Relaxed structures from a DFT study of the 180° domain wall on (10-10) in wurtzite Al0.954Sc0.046N

They can include metastable forms and reference structures, such as a clean host or a free molecule. Learned potentials proposed many of the starting structures, and made any amorphous part.

The alloy with the wall at one place (Al103N108Sc5), relaxed in r2SCAN+rVV10:
216
Lattice="9.969 0 -0.0137 0 9.3721 -0.0007 -0.0343 1.5619 24.4134" pbc="T T T"
N 2.78 2.123 0.873
Al 4.681 2.223 0.931
N 7.659 2.25 0.931
Al 9.583 2.245 0.938
Al 4.675 5.418 0.949
N 7.663 5.387 0.935
Al 9.587 5.391 0.943
N 2.772 5.512 0.884
N 7.712 8.504 0.927
Al 9.631 8.504 0.936
N 2.715 8.503 0.95
Al 4.635 8.499 0.971
N 0.237 0.696 1.82
Al 2.134 0.667 1.809
N 5.236 0.68 1.835
Al 7.119 0.677 1.8
N 0.122 3.816 1.825
Sc 2.193 3.814 1.81
N 5.181 3.817 1.83
Al 7.105 3.818 1.812
N 0.236 6.942 1.823
Al 2.131 6.971 1.814
N 5.238 6.957 1.847
Al 7.12 6.959 1.803
N 2.724 0.695 3.623
Al 4.627 0.691 3.63
N 7.716 0.678 3.592
Al 9.613 0.691 3.608
N 7.677 3.817 3.633
Al 9.581 3.817 3.626
N 2.723 6.945 3.625
Al 4.627 6.948 3.636
Al 9.612 6.947 3.609
N 7.716 6.959 3.594
Al 4.655 3.817 3.671
N 2.779 3.816 3.779
N 5.224 2.239 4.537
Al 7.123 2.22 4.497
N 0.24 2.255 4.509
N 0.239 5.381 4.506
Al 2.139 5.394 4.546
N 5.225 5.396 4.535
Al 7.123 5.417 4.495
N 0.234 8.505 4.521
Al 2.139 8.506 4.525
N 5.22 8.506 4.528
Al 7.127 8.505 4.513
Al 2.14 2.241 4.554
N 7.761 5.511 6.248
N 7.762 2.124 6.25
Al 4.598 2.245 6.33
Al 9.64 2.22 6.297
N 2.696 5.401 6.338
Al 4.598 5.392 6.326
Al 9.638 5.417 6.294
N 2.732 8.506 6.323
Al 4.631 8.505 6.327
N 7.709 8.505 6.318
Al 9.609 8.506 6.306
N 2.695 2.236 6.353
N 0.245 0.674 7.229
Al 2.139 0.676 7.242
N 5.214 0.693 7.229
Al 7.119 0.665 7.219
N 0.179 3.819 7.223
Al 2.121 3.825 7.218
N 5.113 3.821 7.223
Sc 7.191 3.819 7.232
N 5.217 6.942 7.224
N 0.241 6.962 7.226
Al 2.135 6.955 7.226
Al 7.12 6.97 7.217
N 2.731 0.685 9.041
Al 4.636 0.692 9.032
N 7.71 0.694 9.028
Al 9.616 0.683 9.007
N 2.695 3.835 9.012
Al 4.598 3.823 9.034
N 2.733 6.938 9.005
Al 4.632 6.941 9.024
N 7.705 6.938 9.029
Al 9.612 6.952 9.005
Al 9.646 3.822 9.057
N 7.765 3.822 9.2
N 0.241 2.226 9.914
Al 2.135 2.272 9.898
N 5.231 2.261 9.913
N 0.248 5.414 9.909
Al 2.142 5.396 9.924
N 5.209 5.379 9.936
N 0.221 8.503 9.941
Al 2.128 8.477 9.904
N 5.234 8.501 9.914
Al 7.127 8.503 9.925
Al 7.126 2.243 9.96
Al 7.114 5.395 9.971
N 2.791 2.398 11.641
Al 9.597 2.225 11.695
Al 4.656 2.302 11.714
N 2.737 5.389 11.731
Al 9.604 5.407 11.682
N 2.768 8.361 11.652
Al 4.638 8.457 11.703
N 7.692 8.507 11.742
Al 9.597 8.51 11.745
N 7.692 2.231 11.767
Al 4.624 5.382 11.75
N 7.716 5.403 11.763
N 0.228 3.819 12.448
Al 2.137 3.849 12.577
N 5.245 3.832 12.621
Al 7.153 3.825 12.615
N 0.205 6.941 12.627
Al 2.131 6.913 12.611
N 5.213 6.937 12.614
Al 7.126 6.948 12.634
Sc 2.299 10.071 12.645
N 5.105 10.059 12.611
Al 7.095 10.053 12.63
N 0.17 10.067 12.661
Sc 0.126 3.809 14.49
N 2.257 3.811 14.475
Al 5.299 3.819 14.503
N 7.29 3.817 14.519
N 2.22 6.948 14.507
Al 0.294 6.974 14.525
Al 5.269 6.954 14.498
N 7.182 6.958 14.518
Al 5.245 10.047 14.511
N 7.152 10.044 14.51
Al 0.287 10.03 14.557
N 2.194 10.059 14.682
Al 7.74 2.204 15.417
Al 2.797 2.276 15.423
N 4.702 2.251 15.363
Al 2.799 5.377 15.366
N 4.704 5.389 15.355
Al 7.755 5.428 15.418
Al 2.788 8.48 15.444
N 4.678 8.493 15.401
Al 7.771 8.502 15.393
N 9.66 8.494 15.399
N 9.604 2.11 15.48
N 9.624 5.523 15.465
Al 0.29 2.219 17.238
Al 5.269 2.242 17.169
N 2.185 2.256 17.217
N 7.164 2.251 17.216
Al 0.295 5.415 17.229
N 2.192 5.394 17.18
Al 5.269 5.392 17.162
N 7.167 5.38 17.213
Al 0.284 8.496 17.222
N 2.188 8.483 17.233
Al 5.279 8.499 17.203
N 7.179 8.502 17.202
N 4.63 3.819 17.936
Al 2.752 3.826 18.068
Al 7.794 3.817 18.087
N 9.7 3.82 18.079
Al 2.782 6.933 18.112
N 4.689 6.937 18.1
Al 7.763 6.942 18.108
N 9.662 6.951 18.124
N 9.663 10.046 18.121
Al 2.775 10.059 18.098
N 4.684 10.064 18.093
Al 7.764 10.06 18.106
Al 0.299 3.817 19.911
N 2.241 3.821 19.908
Sc 5.211 3.817 19.9
N 7.29 3.817 19.901
N 2.182 6.947 19.905
N 7.179 6.939 19.909
Al 0.288 6.952 19.924
Al 5.273 6.966 19.912
Al 0.287 10.048 19.921
N 2.18 10.05 19.891
Al 5.272 10.036 19.906
N 7.178 10.063 19.905
Al 2.755 2.215 20.805
Al 7.8 2.244 20.796
N 9.698 2.248 20.796
Al 2.754 5.41 20.825
Al 7.805 5.386 20.799
N 9.704 5.383 20.806
Al 2.786 8.506 20.788
N 4.684 8.504 20.802
Al 7.768 8.502 20.799
N 9.663 8.501 20.809
N 4.633 2.122 20.874
N 4.63 5.507 20.877
N 2.172 2.242 22.596
Al 5.278 2.217 22.632
N 7.171 2.244 22.588
Al 0.287 2.255 22.625
Al 0.285 5.379 22.641
N 2.18 5.38 22.635
Al 5.285 5.405 22.628
N 7.176 5.381 22.588
Al 0.289 8.499 22.622
N 2.184 8.51 22.582
Al 5.274 8.511 22.61
N 7.165 8.508 22.593
Al 2.796 3.789 23.437
Al 2.799 6.968 23.447
N 4.724 3.815 23.452
Al 7.727 3.813 23.458
N 9.652 3.812 23.471
Al 7.731 6.946 23.464
N 9.656 6.945 23.476
N 4.722 6.955 23.489
N 4.687 10.049 23.511
Al 2.761 10.061 23.479
Al 7.755 10.061 23.463
N 9.677 10.062 23.467

The alloy with the wall at one place (Al103N108Sc5), relaxed in r2SCAN+rVV10:
216
Lattice="9.969 0 0.0138 0 9.3721 -0.0007 0.0332 1.5617 24.4151" pbc="T T T"
N 2.745 2.276 0.945
Al 4.661 2.276 0.936
N 7.736 5.371 0.947
N 2.647 8.499 0.947
Al 4.641 8.501 0.942
N 7.664 8.507 0.921
Sc 9.791 8.506 0.934
N 7.707 2.262 0.954
Al 9.63 2.285 0.973
Al 9.652 5.347 0.988
Al 4.67 5.362 0.967
N 2.778 5.362 1.123
N 5.218 0.706 1.794
Al 7.122 0.695 1.807
N 0.26 3.81 1.845
N 5.258 3.81 1.843
Al 7.144 3.817 1.832
N 5.236 6.936 1.803
Al 7.135 6.942 1.805
Al 2.179 0.741 1.851
N 0.31 0.839 1.913
Al 2.152 3.796 1.882
N 0.31 6.803 1.923
Al 2.179 6.915 1.908
Al 4.658 0.707 3.603
N 7.736 0.71 3.615
Al 4.651 3.812 3.646
N 7.736 3.817 3.636
Al 4.662 6.931 3.609
N 7.738 6.924 3.617
N 2.758 0.695 3.653
Al 9.631 0.731 3.675
N 2.751 3.798 3.675
Al 9.639 3.815 3.667
Al 9.631 6.906 3.682
N 2.764 6.957 3.69
N 5.3 8.507 4.373
N 5.242 2.25 4.542
Al 7.147 2.257 4.533
Al 2.167 5.374 4.549
N 5.24 5.379 4.537
Al 7.146 5.375 4.531
N 0.222 8.506 4.525
Al 2.129 8.514 4.542
Al 7.176 8.505 4.486
Al 2.161 2.248 4.562
N 0.26 2.268 4.57
N 0.265 5.362 4.564
N 7.741 2.267 6.332
N 2.75 5.378 6.343
N 7.743 5.366 6.327
Sc 4.716 8.505 6.338
N 7.683 8.504 6.333
N 2.747 2.25 6.358
Al 4.654 2.28 6.356
Al 9.636 2.269 6.369
Al 4.655 5.352 6.352
Al 9.637 5.364 6.363
N 2.636 8.509 6.351
Al 9.625 8.504 6.356
N 0.227 0.699 7.242
Al 7.163 0.726 7.25
Al 2.16 3.822 7.233
N 5.243 3.816 7.247
Al 7.138 3.818 7.229
N 0.226 6.933 7.239
Al 2.128 6.927 7.23
Al 7.169 6.907 7.247
Al 2.128 0.702 7.25
N 5.287 0.819 7.329
N 0.262 3.82 7.252
N 5.293 6.814 7.318
N 7.745 0.695 9.046
N 2.766 3.826 9.02
N 7.738 3.823 9.03
N 2.759 6.929 9.014
N 7.75 6.932 9.045
N 2.752 0.696 9.052
Al 4.657 0.719 9.097
Al 9.625 0.695 9.06
Al 4.658 3.814 9.059
Al 9.631 3.826 9.061
Al 4.655 6.917 9.081
Al 9.633 6.931 9.065
N 0.227 2.257 9.897
Al 2.149 2.284 9.877
Al 7.173 2.261 9.909
N 0.261 5.377 9.919
Al 2.187 5.376 9.909
N 5.227 5.365 9.947
Al 7.15 5.376 9.907
N 0.232 8.503 9.892
Al 2.154 8.477 9.871
N 5.246 8.499 9.922
Al 7.176 8.5 9.9
N 5.248 2.273 9.956
N 2.236 2.387 11.727
N 2.24 8.371 11.722
Al 0.332 2.287 11.782
Al 5.394 2.271 11.825
N 7.318 2.262 11.793
Al 0.373 5.379 11.804
N 2.293 5.379 11.794
Al 5.351 5.374 11.818
N 7.27 5.378 11.785
Al 0.336 8.471 11.778
Al 5.39 8.492 11.808
N 7.312 8.497 11.785
Al 2.876 3.846 12.662
N 4.771 3.817 12.691
Al 7.862 3.834 12.657
N 9.744 3.833 12.694
Al 2.877 6.913 12.66
N 4.772 6.941 12.679
Al 7.859 6.926 12.652
N 9.743 6.928 12.692
Sc 2.816 10.065 12.661
N 4.886 10.064 12.684
Al 7.874 10.063 12.664
N 9.8 10.063 12.688
N 7.264 3.834 14.447
N 7.263 6.926 14.444
Al 0.383 3.822 14.475
N 2.286 3.819 14.474
Al 5.367 3.822 14.486
Al 0.383 6.937 14.474
N 2.287 6.941 14.473
Al 5.367 6.938 14.48
Al 0.355 10.064 14.518
Al 5.399 10.063 14.497
N 7.303 10.064 14.485
N 2.231 10.063 14.631
Al 7.856 2.291 15.347
Al 7.856 8.466 15.348
Al 2.871 2.269 15.397
N 4.771 2.255 15.366
N 9.755 2.273 15.392
Al 2.872 5.381 15.376
N 4.776 5.381 15.383
Al 7.852 5.38 15.365
N 9.759 5.38 15.382
Al 2.87 8.488 15.405
N 4.77 8.502 15.367
N 9.756 8.485 15.396
N 7.218 2.385 17.1
N 7.217 8.372 17.102
Al 0.412 2.269 17.169
N 2.315 2.276 17.19
Al 5.342 2.29 17.166
Al 0.38 5.379 17.165
N 2.281 5.381 17.174
Al 5.369 5.381 17.184
N 7.268 5.38 17.17
Al 0.412 8.49 17.175
N 2.315 8.482 17.204
Al 5.34 8.467 17.169
Al 2.877 3.83 18.077
N 4.77 3.832 18.09
Al 7.857 3.846 18.068
N 9.761 3.822 18.076
Al 2.873 6.924 18.093
N 4.766 6.926 18.094
Al 7.858 6.912 18.07
N 9.764 6.935 18.081
Al 2.887 10.072 18.07
N 4.831 10.066 18.085
Sc 7.791 10.066 18.082
N 9.868 10.068 18.076
Al 0.38 3.825 19.857
N 2.281 3.812 19.857
Al 5.364 3.817 19.888
N 7.269 3.813 19.88
Al 0.377 6.931 19.865
N 2.283 6.933 19.893
Al 5.36 6.939 19.89
N 7.265 6.941 19.88
Al 0.408 10.071 19.872
N 2.312 10.081 19.864
Al 5.338 10.068 19.933
N 7.218 10.069 20.051
N 9.746 8.492 20.741
Al 2.871 2.268 20.777
N 4.764 2.27 20.799
Al 7.861 2.272 20.821
N 9.767 2.272 20.762
Al 2.881 5.352 20.758
N 4.787 5.378 20.794
Al 7.852 5.378 20.774
N 9.745 5.377 20.777
Al 2.878 8.52 20.753
N 4.772 8.49 20.803
Al 7.849 8.488 20.811
Al 0.389 2.276 22.546
N 2.233 5.234 22.504
Al 0.362 8.531 22.51
N 2.23 8.642 22.497
N 2.28 2.263 22.585
Al 5.368 2.263 22.601
N 7.252 2.278 22.613
Al 0.363 5.331 22.56
Al 5.386 5.384 22.602
N 7.293 5.381 22.593
Al 5.374 8.488 22.615
N 7.275 8.477 22.616
N 9.724 10.081 23.313
Al 2.865 10.095 23.447
Al 7.83 10.072 23.449
Al 2.88 3.792 23.463
N 4.803 3.825 23.467
Al 7.849 3.817 23.485
N 9.765 3.803 23.49
Sc 2.706 6.938 23.503
N 4.835 6.93 23.501
Al 7.88 6.933 23.482
N 9.872 6.943 23.487
N 4.783 10.066 23.472

The alloy with the wall at one place (Al103N108Sc5), relaxed in r2SCAN+rVV10:
216
Lattice="9.969 0 0 0 9.3721 0 0.067 1.5598 24.4151" pbc="T T T"
N 2.743 2.277 0.944
Al 4.659 2.276 0.936
N 7.733 5.372 0.948
N 2.645 8.5 0.946
Al 4.638 8.501 0.942
N 7.661 8.507 0.922
Sc 9.787 8.506 0.922
N 7.704 2.263 0.956
Al 9.627 2.286 0.961
Al 9.649 5.348 0.977
Al 4.668 5.363 0.967
N 2.775 5.363 1.122
Al 2.176 0.742 1.849
N 5.215 0.707 1.794
Al 7.119 0.696 1.808
N 0.257 3.811 1.847
N 5.255 3.811 1.841
Al 7.141 3.817 1.832
N 5.233 6.937 1.803
Al 7.132 6.942 1.806
N 0.307 0.839 1.914
Al 2.149 3.796 1.879
N 0.307 6.804 1.925
Al 2.176 6.916 1.906
Al 4.657 0.707 3.604
N 7.734 0.71 3.617
Al 4.65 3.813 3.644
N 7.734 3.818 3.637
Al 4.661 6.933 3.61
N 7.735 6.926 3.62
N 2.756 0.696 3.65
Al 9.629 0.731 3.665
N 2.748 3.798 3.672
Al 9.637 3.815 3.657
Al 9.629 6.907 3.673
N 2.762 6.958 3.688
N 5.297 8.508 4.377
N 5.24 2.252 4.538
Al 7.142 2.257 4.53
Al 2.162 5.375 4.54
N 5.238 5.38 4.533
Al 7.141 5.377 4.528
N 0.22 8.508 4.529
Al 2.126 8.515 4.535
Al 7.171 8.505 4.486
Al 2.156 2.248 4.554
N 0.257 2.267 4.574
N 0.262 5.363 4.567
N 2.752 2.25 6.349
N 7.747 2.267 6.331
N 2.755 5.38 6.333
N 7.747 5.366 6.327
N 2.639 8.51 6.344
Sc 4.71 8.504 6.349
N 7.692 8.505 6.334
Al 4.648 2.281 6.355
Al 9.63 2.269 6.365
Al 4.649 5.352 6.351
Al 9.63 5.363 6.358
Al 9.617 8.507 6.352
N 0.21 0.699 7.233
Al 2.134 0.704 7.219
Al 7.187 0.725 7.235
N 0.253 3.819 7.229
Al 2.174 3.822 7.201
N 5.231 3.817 7.217
Al 7.15 3.817 7.205
N 0.206 6.935 7.221
Al 2.131 6.927 7.194
Al 7.191 6.91 7.23
N 5.284 0.823 7.294
N 5.288 6.811 7.287
Al 0.344 0.696 9.118
N 2.274 0.697 9.102
Al 5.37 0.718 9.146
N 7.292 0.693 9.122
Al 0.372 3.821 9.107
N 2.295 3.832 9.07
Al 5.337 3.821 9.104
N 7.262 3.82 9.091
Al 0.349 6.936 9.105
N 2.274 6.925 9.062
Al 5.374 6.914 9.139
N 7.296 6.94 9.116
Al 2.868 2.28 9.936
Al 2.866 8.476 9.922
N 4.765 2.268 10.003
Al 7.858 2.267 9.963
N 9.74 2.265 9.968
Al 2.865 5.382 9.956
N 4.758 5.371 9.997
Al 7.86 5.371 9.966
N 9.753 5.374 9.982
N 4.772 8.5 9.971
Al 7.865 8.502 9.97
N 9.745 8.5 9.969
N 2.229 2.384 11.697
N 2.236 8.374 11.689
Al 0.354 2.29 11.765
Al 5.395 2.27 11.789
N 7.296 2.264 11.775
Al 0.385 5.379 11.781
N 2.28 5.38 11.766
Al 5.363 5.374 11.786
N 7.26 5.377 11.761
Al 0.36 8.47 11.763
Al 5.394 8.494 11.777
N 7.294 8.497 11.775
Al 2.868 3.846 12.662
N 4.774 3.819 12.682
Al 7.854 3.833 12.666
N 9.748 3.832 12.68
Al 2.87 6.914 12.66
N 4.776 6.941 12.671
Al 7.853 6.926 12.662
N 9.748 6.929 12.678
Sc 2.808 10.065 12.673
N 4.887 10.065 12.677
Al 7.866 10.066 12.673
N 9.808 10.065 12.676
N 7.26 3.835 14.45
N 7.26 6.925 14.448
Al 0.378 3.823 14.473
N 2.283 3.819 14.471
Al 5.361 3.822 14.477
Al 0.377 6.937 14.472
N 2.284 6.942 14.47
Al 5.361 6.939 14.472
Al 0.348 10.065 14.518
Al 5.394 10.065 14.489
N 7.301 10.065 14.489
N 2.227 10.064 14.635
Al 2.869 2.27 15.399
N 4.768 2.256 15.363
Al 7.854 2.292 15.351
N 9.751 2.274 15.381
Al 2.87 5.381 15.375
N 4.773 5.381 15.38
Al 7.849 5.38 15.369
N 9.756 5.38 15.37
Al 2.869 8.488 15.407
N 4.768 8.502 15.365
Al 7.854 8.466 15.352
N 9.752 8.485 15.384
N 7.215 2.386 17.102
N 7.214 8.372 17.104
Al 0.409 2.27 17.171
N 2.311 2.277 17.19
Al 5.338 2.29 17.165
Al 0.377 5.38 17.166
N 2.278 5.381 17.172
Al 5.365 5.381 17.182
N 7.265 5.38 17.172
Al 0.409 8.491 17.176
N 2.312 8.482 17.204
Al 5.336 8.468 17.167
Al 2.874 3.83 18.078
N 4.767 3.833 18.089
Al 7.853 3.846 18.07
N 9.758 3.823 18.064
Al 2.87 6.924 18.094
N 4.763 6.927 18.093
Al 7.855 6.912 18.072
N 9.761 6.935 18.069
Al 2.884 10.072 18.071
N 4.828 10.066 18.084
Sc 7.788 10.066 18.084
N 9.864 10.069 18.063
Al 0.377 3.826 19.858
N 2.278 3.813 19.857
Al 5.361 3.817 19.888
N 7.266 3.814 19.882
Al 0.374 6.931 19.867
N 2.28 6.933 19.893
Al 5.357 6.939 19.89
N 7.261 6.942 19.881
Al 0.405 10.071 19.874
N 2.309 10.081 19.864
Al 5.335 10.069 19.932
N 7.214 10.07 20.052
N 9.764 2.273 20.749
N 9.743 8.493 20.728
Al 2.868 2.268 20.777
N 4.761 2.271 20.798
Al 7.858 2.273 20.822
Al 2.878 5.352 20.758
N 4.783 5.378 20.793
Al 7.848 5.378 20.776
N 9.742 5.377 20.765
Al 2.875 8.521 20.753
N 4.769 8.49 20.802
Al 7.846 8.488 20.812
Al 0.386 2.277 22.547
N 2.229 5.234 22.504
Al 0.358 8.531 22.512
N 2.227 8.643 22.497
N 2.277 2.263 22.585
Al 5.365 2.263 22.601
N 7.249 2.279 22.614
Al 0.36 5.332 22.562
Al 5.383 5.384 22.602
N 7.29 5.382 22.595
Al 5.371 8.489 22.615
N 7.272 8.477 22.617
N 9.721 10.081 23.3
Al 2.863 10.096 23.446
Al 7.827 10.072 23.45
Al 2.878 3.793 23.462
N 4.801 3.825 23.467
Al 7.846 3.818 23.486
N 9.762 3.803 23.478
Sc 2.704 6.938 23.502
N 4.832 6.931 23.5
Al 7.877 6.934 23.483
N 9.869 6.943 23.475
N 4.78 10.066 23.471

The alloy with the wall at one place (Al103N108Sc5), relaxed in r2SCAN+rVV10:
216
Lattice="9.969 0 0 0 9.3721 0 0.067 1.5598 24.4151" pbc="T T T"
N 2.758 2.276 0.949
Al 4.674 2.276 0.938
Al 4.653 8.501 0.944
N 7.676 8.507 0.925
Sc 9.802 8.506 0.925
N 7.719 2.263 0.959
Al 9.642 2.286 0.964
Al 9.663 5.347 0.979
Al 4.682 5.363 0.969
N 7.748 5.371 0.951
N 2.66 8.5 0.95
N 2.79 5.362 1.127
N 5.231 0.707 1.795
Al 7.135 0.696 1.812
N 0.273 3.81 1.85
N 5.271 3.81 1.844
Al 7.158 3.817 1.836
N 5.249 6.936 1.804
Al 7.149 6.942 1.81
Al 2.192 0.741 1.855
N 0.323 0.839 1.917
Al 2.165 3.796 1.885
N 0.324 6.804 1.927
Al 2.193 6.916 1.911
Al 4.674 0.708 3.603
N 7.753 0.711 3.619
Al 4.667 3.813 3.646
N 7.752 3.817 3.64
Al 4.678 6.932 3.609
N 7.754 6.925 3.621
N 2.774 0.695 3.655
Al 9.647 0.731 3.666
N 2.767 3.798 3.677
Al 9.654 3.815 3.659
Al 9.647 6.906 3.674
N 2.78 6.958 3.692
N 5.318 8.508 4.374
N 5.26 2.251 4.541
Al 7.165 2.257 4.538
N 5.258 5.379 4.535
Al 7.164 5.376 4.536
N 0.239 8.507 4.532
Al 2.147 8.514 4.546
Al 7.195 8.505 4.491
Al 2.179 2.248 4.566
N 0.277 2.268 4.576
N 0.281 5.363 4.571
Al 2.184 5.375 4.551
N 7.762 2.267 6.336
N 2.769 5.378 6.341
Al 4.673 5.351 6.346
N 7.763 5.366 6.333
Sc 4.736 8.504 6.336
N 7.704 8.505 6.338
Al 9.643 8.506 6.349
N 2.768 2.25 6.359
Al 4.674 2.281 6.352
Al 9.655 2.268 6.362
Al 9.656 5.364 6.357
N 2.657 8.51 6.353
Al 2.181 3.822 7.237
N 5.266 3.818 7.242
Al 7.164 3.817 7.239
N 0.245 6.936 7.248
Al 2.148 6.927 7.234
N 0.248 0.699 7.256
Al 2.151 0.702 7.259
Al 7.192 0.726 7.261
N 5.313 0.821 7.321
N 0.281 3.817 7.262
N 5.316 6.811 7.313
Al 7.194 6.908 7.257
N 2.778 3.832 9.018
Al 4.681 3.82 9.043
N 7.757 3.82 9.04
N 2.769 6.924 9.012
N 2.767 0.697 9.056
Al 4.68 0.721 9.076
N 7.772 0.696 9.058
Al 9.665 0.695 9.065
Al 9.661 3.82 9.056
Al 4.676 6.91 9.064
N 7.768 6.937 9.056
Al 9.663 6.937 9.059
Al 2.18 2.288 9.915
Al 7.173 2.259 9.936
N 0.287 5.378 9.948
Al 2.188 5.377 9.934
Al 7.162 5.377 9.937
Al 2.183 8.473 9.908
N 5.277 8.5 9.919
Al 7.174 8.503 9.928
N 0.277 2.259 9.957
N 5.282 2.273 9.954
N 5.261 5.365 9.969
N 0.281 8.501 9.953
Al 4.697 2.309 11.736
N 7.746 2.255 11.746
N 2.828 2.402 11.661
N 2.776 5.379 11.74
N 7.772 5.378 11.727
Al 9.658 5.379 11.749
N 2.832 8.355 11.653
Al 4.701 8.455 11.719
N 7.743 8.506 11.74
Al 9.649 2.252 11.767
Al 4.666 5.374 11.763
Al 9.648 8.507 11.763
N 0.261 3.82 12.623
Al 2.184 3.849 12.609
N 5.271 3.834 12.633
Al 7.185 3.83 12.606
N 0.261 6.941 12.621
Al 2.186 6.911 12.607
N 5.272 6.927 12.619
Al 7.186 6.928 12.601
Sc 2.347 10.062 12.638
N 5.171 10.064 12.621
Al 7.159 10.066 12.613
N 0.221 10.064 12.657
Al 0.361 3.819 14.508
N 2.287 3.819 14.502
Al 5.364 3.825 14.509
N 7.288 3.835 14.479
Al 0.362 6.942 14.507
N 2.287 6.942 14.501
Al 5.362 6.936 14.502
N 7.286 6.925 14.474
Al 0.35 10.065 14.541
Al 5.335 10.064 14.521
N 7.255 10.065 14.499
N 2.256 10.063 14.675
Al 7.851 2.282 15.339
Al 7.85 8.476 15.339
Al 2.872 2.279 15.406
N 4.759 2.265 15.371
N 9.743 2.265 15.387
Al 2.875 5.381 15.369
N 4.772 5.381 15.384
Al 7.862 5.381 15.367
N 9.755 5.381 15.377
Al 2.871 8.479 15.414
N 4.758 8.492 15.373
N 9.743 8.494 15.391
N 7.218 2.383 17.101
N 7.217 8.375 17.102
Al 0.413 2.269 17.18
N 2.312 2.28 17.2
Al 5.344 2.291 17.173
Al 0.386 5.38 17.174
N 2.285 5.381 17.176
Al 5.372 5.381 17.19
N 7.269 5.38 17.174
Al 0.412 8.492 17.185
N 2.313 8.48 17.214
Al 5.343 8.467 17.175
Al 2.878 3.832 18.083
N 4.773 3.833 18.093
Al 7.857 3.845 18.069
N 9.762 3.823 18.067
Al 2.874 6.922 18.099
N 4.768 6.926 18.098
Al 7.858 6.913 18.071
N 9.765 6.935 18.072
Al 2.885 10.072 18.073
N 4.83 10.066 18.086
Sc 7.792 10.066 18.086
N 9.869 10.068 18.069
Al 0.384 3.826 19.862
N 2.285 3.813 19.863
Al 5.369 3.817 19.892
N 7.273 3.813 19.883
Al 0.381 6.931 19.87
N 2.287 6.932 19.899
Al 5.365 6.939 19.894
N 7.269 6.942 19.883
Al 0.413 10.071 19.879
N 2.317 10.081 19.87
Al 5.342 10.068 19.935
N 7.221 10.07 20.055
N 9.751 8.492 20.732
Al 2.876 2.268 20.781
N 4.769 2.271 20.801
Al 7.866 2.272 20.824
N 9.772 2.273 20.753
Al 2.886 5.352 20.763
N 4.792 5.378 20.797
Al 7.857 5.378 20.777
N 9.75 5.377 20.768
Al 2.884 8.52 20.757
N 4.777 8.49 20.806
Al 7.854 8.488 20.815
N 2.24 5.234 22.509
Al 0.369 8.531 22.515
N 2.238 8.643 22.502
Al 0.396 2.277 22.551
N 2.288 2.263 22.59
Al 5.376 2.263 22.604
N 7.26 2.278 22.617
Al 0.371 5.332 22.564
Al 5.395 5.384 22.605
N 7.301 5.382 22.597
Al 5.382 8.489 22.618
N 7.283 8.477 22.621
N 9.733 10.081 23.303
Al 2.889 3.792 23.467
N 4.812 3.825 23.469
Al 7.858 3.818 23.49
N 9.774 3.803 23.48
Sc 2.716 6.938 23.507
N 4.844 6.931 23.503
Al 7.889 6.934 23.486
N 9.881 6.943 23.477
Al 2.875 10.096 23.45
N 4.792 10.066 23.474
Al 7.839 10.072 23.453
